Relaxed surfaces of BiZr3Ru4 (P4/mmm)

Miller indices refer to the conventional cell with roughly a = 4.6 Å, c = 6.5 Å. A slab's termination, or an adsorbate's site, needn't be the most stable one. Unless it was free, the lattice is the bulk crystal's, which may come from another functional.

A (001) slab (4 Bi, 16 Ru and 12 Zr atoms), relaxed in RPBE:
32
Lattice="4.6514 0 0 0 9.3027 0 0 0 28.3906" pbc="T T F"
Bi 0 0.059 7.506
Zr 2.326 6.971 7.798
Ru 0 7.017 9.286
Ru 2.326 9.072 9.274
Ru 0 2.228 9.401
Ru 2.326 4.841 9.372
Zr 2.326 2.332 10.689
Zr 0 4.649 10.779
Zr 0 0.024 10.858
Zr 2.326 6.965 10.944
Ru 2.326 0.037 12.509
Ru 0 2.342 12.476
Ru 2.326 4.624 12.506
Ru 0 6.97 12.561
Zr 2.326 2.333 14.106
Bi 0 0.003 14.208
Bi 0 4.654 14.182
Zr 2.326 6.985 14.284
Ru 0 2.319 15.829
Ru 2.326 4.688 15.881
Ru 0 6.994 15.914
Ru 2.326 9.275 15.884
Zr 2.326 2.314 17.446
Zr 0 4.675 17.532
Zr 0 9.3 17.612
Zr 2.326 6.983 17.702
Ru 2.326 0.19 19.019
Ru 0 6.879 18.99
Ru 0 2.366 19.104
Ru 2.326 4.421 19.116
Zr 2.326 2.319 20.592
Bi 0 4.711 20.885

A (001) slab with N added as an adsorbate (8 Bi, 1 N, 32 Ru and 24 Zr atoms), relaxed in RPBE with the first 44 atoms held:
65
Lattice="9.3027 0 0 0 9.3027 0 0 0 28.3906" pbc="T T F"
Bi 0 0.059 6.256
Bi 4.651 0.059 6.256
Zr 2.326 6.971 6.548
Zr 6.977 6.971 6.548
Ru 0 7.017 8.036
Ru 4.651 7.017 8.036
Ru 2.326 9.072 8.024
Ru 6.977 9.072 8.024
Ru 2.326 4.841 8.122
Ru 6.977 4.841 8.122
Ru 0 2.228 8.151
Ru 4.651 2.228 8.151
Zr 2.326 2.332 9.439
Zr 6.977 2.332 9.439
Zr 0 4.649 9.529
Zr 4.651 4.649 9.529
Zr 0 0.024 9.608
Zr 4.651 0.024 9.608
Zr 2.326 6.965 9.694
Zr 6.977 6.965 9.694
Ru 0 2.342 11.226
Ru 4.651 2.342 11.226
Ru 2.326 0.037 11.259
Ru 6.977 0.037 11.259
Ru 2.326 4.624 11.256
Ru 6.977 4.624 11.256
Ru 0 6.97 11.311
Ru 4.651 6.97 11.311
Zr 2.326 2.333 12.856
Zr 6.977 2.333 12.856
Bi 0 4.654 12.932
Bi 4.651 4.654 12.932
Bi 0 0.003 12.958
Bi 4.651 0.003 12.958
Zr 2.326 6.985 13.034
Zr 6.977 6.985 13.034
Ru 0 2.319 14.579
Ru 4.651 2.319 14.579
Ru 2.326 4.688 14.631
Ru 6.977 4.688 14.631
Ru 2.326 9.275 14.634
Ru 6.977 9.275 14.634
Ru 0 6.994 14.664
Ru 4.651 6.994 14.664
Zr 2.314 2.327 16.233
Zr 6.987 2.32 16.195
Zr 4.641 0.022 16.344
Zr 0.014 4.662 16.289
Zr 4.653 4.686 16.289
Zr 6.985 6.974 16.42
Zr 0.001 9.277 16.437
Zr 2.335 7.004 16.493
Ru 6.905 0.158 17.746
Ru 4.715 6.912 17.744
N 1.155 8.149 17.788
Ru 4.685 2.4 17.889
Ru 9.284 2.385 17.864
Ru 6.981 4.435 17.882
Ru 2.321 4.46 17.881
Ru 9.137 6.653 17.911
Ru 2.447 0.381 17.954
Zr 6.945 2.312 19.342
Zr 2.41 2.4 19.417
Bi 4.694 4.762 19.63
Bi 9.238 4.593 19.748

A (001) slab with N added as an adsorbate (8 Bi, 1 N, 32 Ru and 24 Zr atoms), relaxed in RPBE with the first 44 atoms held:
65
Lattice="9.3027 0 0 0 9.3027 0 0 0 28.3906" pbc="T T F"
Bi 0 0.059 6.256
Bi 4.651 0.059 6.256
Zr 2.326 6.971 6.548
Zr 6.977 6.971 6.548
Ru 0 7.017 8.036
Ru 4.651 7.017 8.036
Ru 2.326 9.072 8.024
Ru 6.977 9.072 8.024
Ru 2.326 4.841 8.122
Ru 6.977 4.841 8.122
Ru 0 2.228 8.151
Ru 4.651 2.228 8.151
Zr 2.326 2.332 9.439
Zr 6.977 2.332 9.439
Zr 0 4.649 9.529
Zr 4.651 4.649 9.529
Zr 0 0.024 9.608
Zr 4.651 0.024 9.608
Zr 2.326 6.965 9.694
Zr 6.977 6.965 9.694
Ru 0 2.342 11.226
Ru 4.651 2.342 11.226
Ru 2.326 0.037 11.259
Ru 6.977 0.037 11.259
Ru 2.326 4.624 11.256
Ru 6.977 4.624 11.256
Ru 0 6.97 11.311
Ru 4.651 6.97 11.311
Zr 2.326 2.333 12.856
Zr 6.977 2.333 12.856
Bi 0 4.654 12.932
Bi 4.651 4.654 12.932
Bi 0 0.003 12.958
Bi 4.651 0.003 12.958
Zr 2.326 6.985 13.034
Zr 6.977 6.985 13.034
Ru 0 2.319 14.579
Ru 4.651 2.319 14.579
Ru 2.326 4.688 14.631
Ru 6.977 4.688 14.631
Ru 2.326 9.275 14.634
Ru 6.977 9.275 14.634
Ru 0 6.994 14.664
Ru 4.651 6.994 14.664
Zr 2.372 2.316 16.214
Zr 6.931 2.316 16.214
Zr 0 0.014 16.307
Zr 0 4.676 16.254
Zr 4.651 4.666 16.308
Zr 2.337 6.979 16.442
Zr 6.965 6.979 16.442
Zr 4.651 9.291 16.405
Ru 2.31 0.152 17.737
Ru 6.993 0.152 17.737
Ru 0 2.351 17.726
Ru 0 7.001 17.687
Ru 4.651 2.364 17.83
Ru 4.651 6.848 17.766
Ru 2.282 4.446 17.871
Ru 7.02 4.446 17.871
Zr 2.066 2.302 19.431
Zr 7.236 2.303 19.431
Bi 4.651 4.59 19.625
Bi 0 4.911 19.585
N 0 2.341 19.88

A (001) slab (4 Bi, 16 Ru and 12 Zr atoms, net moment 1 μB), relaxed in r2SCAN+rVV10:
32
Lattice="4.6187 0 0 0 9.2374 0 0 0 28.03" pbc="T T F"
Bi 0 0.04 7.483
Zr 2.309 6.925 7.726
Ru 0 6.968 9.221
Ru 2.309 9.003 9.208
Ru 0 2.221 9.298
Ru 2.309 4.796 9.284
Zr 2.309 2.32 10.552
Zr 0 4.617 10.663
Zr 0 0.029 10.755
Zr 2.309 6.914 10.834
Ru 0 2.326 12.333
Ru 2.309 0.03 12.378
Ru 2.309 4.602 12.369
Ru 0 6.926 12.426
Zr 2.309 2.319 13.922
Bi 0 0.005 14.032
Bi 0 4.624 13.998
Zr 2.309 6.938 14.108
Ru 0 2.307 15.604
Ru 2.309 4.649 15.652
Ru 0 6.945 15.697
Ru 2.309 9.22 15.661
Zr 2.309 2.296 17.196
Zr 0 4.648 17.275
Zr 0 9.235 17.367
Zr 2.309 6.939 17.478
Ru 2.309 0.177 18.746
Ru 0 6.839 18.732
Ru 0 2.35 18.81
Ru 2.309 4.385 18.822
Zr 2.309 2.307 20.304
Bi 0 4.659 20.547

A (001) slab (2 Bi, 8 Ru and 6 Zr atoms, net moment 0.7 μB), relaxed in r2SCAN+rVV10 with the first 8 atoms held:
16
Lattice="4.6187 0 0 0 4.6187 0 0 0 26.3562" pbc="T T F"
Ru 2.309 0 10.667
Ru 0 2.309 10.667
Bi 0 0 12.341
Zr 2.309 2.309 12.341
Ru 2.309 0 14.015
Ru 0 2.309 14.015
Zr 0 0 15.599
Zr 2.309 2.309 15.599
Ru 2.309 0 7.713
Ru 0 2.309 7.713
Zr 0 0 8.995
Zr 2.309 2.309 8.964
Ru 2.309 0 17.192
Ru 0 2.309 17.192
Zr 2.309 2.309 18.732
Bi 0 0 19.09

A (100) slab (3 Bi, 12 Ru and 9 Zr atoms), relaxed in r2SCAN+rVV10 with the first 8 atoms held:
24
Lattice="4.6187 0 0 0 6.515 0 0 0 26.5468" pbc="T T F"
Bi 0 0 12.119
Ru 2.309 1.674 12.119
Zr 0 3.258 12.119
Ru 2.309 4.841 12.119
Zr 2.309 0 14.428
Ru 0 1.674 14.428
Zr 2.309 3.258 14.428
Ru 0 4.841 14.428
Bi 0 0 7.249
Zr 0 3.258 7.479
Ru 2.309 1.615 7.778
Ru 2.309 4.9 7.778
Zr 2.309 0 9.796
Ru 0 1.698 9.813
Zr 2.309 3.258 9.787
Ru 0 4.817 9.813
Bi 0 0 16.72
Ru 2.309 1.677 16.695
Ru 2.309 4.838 16.695
Zr 0 3.258 16.788
Ru 0 1.676 18.849
Ru 0 4.839 18.849
Zr 2.309 0 18.998
Zr 2.309 3.258 19.157

A (112) slab (5 Bi, 20 Ru and 15 Zr atoms), relaxed in r2SCAN+rVV10:
40
Lattice="6.5319 0 0 0 9.2255 0 0 0 24.2893" pbc="T T F"
Bi 0 4.575 7.259
Zr 0 9.149 7.459
Zr 3.266 9.215 7.461
Zr 3.266 4.493 7.638
Ru 1.521 2.129 7.741
Ru 5.011 2.129 7.741
Ru 1.63 6.951 7.735
Ru 4.902 6.951 7.735
Zr 0 2.259 9.829
Zr 0 6.868 9.794
Zr 3.266 6.894 9.792
Ru 1.655 9.145 9.82
Ru 4.877 9.145 9.82
Bi 3.266 2.247 9.86
Ru 1.634 4.589 9.878
Ru 4.898 4.589 9.878
Zr 0 4.589 12.145
Zr 3.266 4.589 12.145
Ru 1.639 6.867 12.101
Ru 4.893 6.867 12.101
Bi 0 9.202 12.145
Zr 3.266 9.202 12.145
Ru 1.639 2.311 12.188
Ru 4.893 2.311 12.188
Ru 1.634 4.589 14.412
Ru 4.898 4.589 14.412
Bi 3.266 6.931 14.43
Ru 1.655 0.033 14.469
Ru 4.877 0.033 14.469
Zr 0 2.31 14.495
Zr 3.266 2.284 14.497
Zr 0 6.919 14.46
Ru 1.521 7.049 16.548
Ru 5.011 7.049 16.548
Ru 1.63 2.227 16.554
Ru 4.902 2.227 16.554
Zr 3.266 4.685 16.651
Zr 0 0.029 16.83
Zr 3.266 9.188 16.828
Bi 0 4.603 17.031

A (113) slab (12 Bi, 48 Ru and 36 Zr atoms), relaxed in r2SCAN+rVV10:
96
Lattice="6.5319 0 0 0 23.5323 0 0 0 25.8502" pbc="T T F"
Bi 0 0.123 7.378
Zr 3.266 0.188 7.715
Ru 1.61 14.299 8.103
Ru 4.922 14.299 8.103
Ru 1.661 2.251 8.292
Ru 4.871 2.251 8.292
Zr 3.266 16.298 8.299
Zr 0 16.353 8.34
Zr 0 4.485 8.424
Zr 3.266 4.574 8.423
Bi 0 8.965 9.006
Ru 1.708 18.427 9.011
Ru 4.824 18.427 9.011
Bi 3.266 20.744 9.038
Ru 1.523 6.538 9.105
Ru 5.009 6.538 9.105
Zr 0 20.801 9.241
Zr 3.266 8.88 9.351
Ru 1.645 11.114 9.886
Ru 4.887 11.114 9.886
Ru 1.643 23.073 9.863
Ru 4.889 23.073 9.863
Zr 0 13.449 9.976
Zr 3.266 13.47 9.996
Zr 0 1.802 10.301
Zr 3.266 1.854 10.347
Ru 1.625 15.767 10.57
Ru 4.907 15.767 10.57
Ru 1.653 4.026 10.757
Ru 4.879 4.026 10.757
Bi 0 18.092 11.087
Zr 3.266 18.07 11.061
Zr 0 6.306 11.217
Bi 3.266 6.289 11.242
Ru 1.622 20.432 11.545
Ru 4.91 20.432 11.545
Ru 1.641 8.567 11.613
Ru 4.891 8.567 11.613
Zr 0 10.799 11.94
Zr 3.266 10.818 11.947
Zr 0 22.617 12.044
Zr 3.266 22.597 12.04
Ru 1.626 13.084 12.31
Ru 4.906 13.084 12.31
Ru 1.636 1.32 12.528
Ru 4.896 1.32 12.528
Zr 0 15.321 12.762
Bi 3.266 15.343 12.813
Bi 0 3.638 13.037
Zr 3.266 3.66 13.088
Ru 1.63 17.661 13.323
Ru 4.902 17.661 13.323
Ru 1.64 5.897 13.54
Ru 4.892 5.897 13.54
Zr 0 19.916 13.81
Zr 3.266 19.897 13.806
Zr 0 8.163 13.904
Zr 3.266 8.182 13.91
Ru 1.625 10.414 14.237
Ru 4.907 10.414 14.237
Ru 1.644 22.081 14.306
Ru 4.888 22.081 14.306
Bi 0 12.692 14.608
Zr 3.266 12.675 14.634
Zr 0 0.91 14.789
Bi 3.266 0.889 14.764
Ru 1.613 14.955 15.093
Ru 4.919 14.955 15.093
Ru 1.641 3.214 15.28
Ru 4.891 3.214 15.28
Zr 0 17.127 15.503
Zr 3.266 17.179 15.549
Zr 0 5.511 15.855
Zr 3.266 5.532 15.875
Ru 1.621 7.867 15.964
Ru 4.911 7.867 15.964
Ru 1.623 19.44 15.987
Ru 4.909 19.44 15.987
Zr 0 10.101 16.499
Zr 3.266 21.713 16.609
Ru 1.743 12.443 16.745
Ru 4.789 12.443 16.745
Ru 1.558 0.554 16.839
Ru 4.974 0.554 16.839
Bi 3.266 10.016 16.844
Bi 0 21.769 16.812
Zr 0 14.407 17.427
Zr 3.266 14.496 17.426
Zr 3.266 2.628 17.511
Zr 0 2.683 17.551
Ru 1.605 16.73 17.558
Ru 4.927 16.73 17.558
Ru 1.656 4.682 17.747
Ru 4.876 4.682 17.747
Zr 0 18.793 18.135
Bi 3.266 18.858 18.472
